Relaxed surfaces of BaTi4O9 (Pmmn)

Miller indices refer to the conventional cell with roughly a = 3.8 Å, b = 14.6 Å, c = 6.3 Å. A slab's termination, or an adsorbate's site, needn't be the most stable one. Unless it was free, the lattice is the bulk crystal's, which may come from another functional.

A (001) slab (4 Ba, 36 O and 16 Ti atoms), relaxed in r2SCAN:
56
Lattice="3.7856 0 0 0 14.571 0 0 0 27.6608" pbc="T T F"
O 2.839 8.949 7.942
O 2.839 12.907 7.942
O 0.946 3.643 8.526
O 2.839 1.411 8.783
O 2.839 5.874 8.783
Ba 0.946 10.928 8.799
Ti 0.946 1.916 9.14
Ti 0.946 5.37 9.14
Ti 2.839 7.901 9.276
Ti 2.839 13.956 9.276
O 0.946 7.426 9.614
O 0.946 14.431 9.614
O 2.839 9.489 10.437
O 2.839 12.368 10.437
O 0.946 2.228 10.896
O 0.946 5.058 10.896
O 2.839 0.176 11.633
O 2.839 7.11 11.633
Ti 0.946 0.522 11.902
Ti 0.946 6.764 11.902
Ti 2.839 9.152 12.223
Ti 2.839 12.704 12.223
O 0.946 8.708 12.345
O 0.946 13.149 12.345
Ba 2.839 3.643 12.644
O 2.839 10.928 12.822
O 0.946 1.434 13.383
O 0.946 5.851 13.383
O 2.839 8.72 14.277
O 2.839 13.137 14.277
O 0.946 3.643 14.839
Ba 0.946 10.928 15.017
O 2.839 1.422 15.316
O 2.839 5.863 15.316
Ti 0.946 1.867 15.438
Ti 0.946 5.419 15.438
Ti 2.839 7.807 15.758
Ti 2.839 14.049 15.758
O 0.946 7.461 16.028
O 0.946 14.396 16.028
O 2.839 9.513 16.765
O 2.839 12.343 16.765
O 0.946 2.203 17.224
O 0.946 5.082 17.224
O 2.839 0.14 18.047
O 2.839 7.145 18.047
Ti 0.946 0.615 18.385
Ti 0.946 6.67 18.385
Ti 2.839 9.201 18.521
Ti 2.839 12.655 18.521
Ba 2.839 3.643 18.861
O 0.946 8.697 18.878
O 0.946 13.16 18.878
O 2.839 10.928 19.135
O 0.946 1.664 19.719
O 0.946 5.622 19.719

A (012) slab (8 Ba, 72 O and 32 Ti atoms), relaxed in r2SCAN:
112
Lattice="3.7856 0 0 0 29.8202 0 0 0 31.0716" pbc="T T F"
O 2.839 7.371 7.942
Ba 0.946 9.337 8.747
O 2.839 4.541 9.373
O 0.946 2.33 9.543
Ti 2.839 6.588 9.457
O 2.839 11.104 9.496
Ti 0.946 4.123 9.831
O 0.946 6.247 9.86
O 2.839 26.882 10.109
O 2.839 13.947 10.16
O 2.839 0.236 10.284
O 2.839 8.378 10.269
Ti 0.946 0.786 10.54
Ti 0.946 14.201 10.647
Ti 2.839 11.902 11.029
O 2.839 23.073 10.967
O 0.946 12.407 11.206
Ti 2.839 28.192 11.187
Ba 0.946 25.162 11.382
O 0.946 28.721 11.416
O 0.946 4.204 11.607
O 0.946 15.359 11.844
O 2.839 6.343 11.895
Ti 2.839 8.529 12.131
O 0.946 1.492 12.174
Ti 0.946 6.1 12.222
O 0.946 8.088 12.234
O 2.839 10.381 12.159
O 2.839 20.296 12.466
Ti 2.839 22.356 12.508
O 0.946 18.087 12.712
O 2.839 26.933 12.676
Ti 0.946 19.873 12.934
O 0.946 21.993 12.955
O 2.839 12.947 13.099
O 2.839 24.163 13.287
O 2.839 29.519 13.351
Ti 0.946 0.09 13.55
Ba 2.839 3.276 13.638
O 2.839 16.008 13.643
Ti 0.946 16.473 13.603
O 0.946 5.546 13.869
O 2.839 8.53 14.104
Ti 2.839 27.657 14.342
Ba 0.946 11.142 14.389
Ti 2.839 14.137 14.387
O 0.946 28.107 14.382
O 0.946 14.554 14.614
O 0.946 19.946 14.72
O 0.946 1.298 14.798
O 2.839 22.107 14.972
Ti 2.839 24.205 15.102
Ti 0.946 21.812 15.3
O 0.946 23.809 15.319
O 2.839 26.069 15.311
O 0.946 17.123 15.357
O 2.839 12.697 15.714
O 0.946 3.752 15.761
O 2.839 6.011 15.752
Ti 2.839 8.008 15.772
Ti 0.946 5.615 15.97
O 0.946 7.713 16.099
O 2.839 28.522 16.274
O 2.839 9.875 16.351
O 2.839 15.266 16.458
O 2.839 1.713 16.689
Ti 0.946 2.163 16.729
Ti 0.946 15.684 16.685
Ba 2.839 18.678 16.683
O 0.946 21.29 16.968
O 2.839 24.274 17.203
O 0.946 13.813 17.428
Ba 0.946 26.544 17.434
Ti 2.839 13.348 17.469
Ti 2.839 29.73 17.521
O 0.946 0.301 17.721
O 0.946 5.658 17.785
O 0.946 16.873 17.973
O 2.839 7.828 18.116
Ti 2.839 9.948 18.138
O 0.946 2.887 18.396
O 2.839 11.733 18.359
Ti 0.946 7.465 18.564
O 0.946 9.525 18.605
O 2.839 21.732 18.838
Ti 2.839 23.72 18.85
O 0.946 19.439 18.912
Ti 0.946 21.291 18.941
O 2.839 28.328 18.897
O 2.839 14.461 19.227
O 0.946 23.477 19.176
O 2.839 25.616 19.465
O 2.839 1.099 19.656
Ba 2.839 4.658 19.69
Ti 0.946 1.629 19.884
O 2.839 17.413 19.866
Ti 0.946 17.918 20.042
O 0.946 6.747 20.105
Ti 2.839 15.619 20.424
Ti 2.839 29.034 20.531
O 0.946 21.442 20.803
O 0.946 29.584 20.788
O 0.946 15.873 20.911
O 0.946 2.939 20.963
O 2.839 23.573 21.212
Ti 2.839 25.697 21.241
O 2.839 27.49 21.529
O 0.946 18.716 21.576
Ti 0.946 23.232 21.615
O 0.946 25.279 21.698
Ba 2.839 20.483 22.325
O 0.946 22.449 23.129
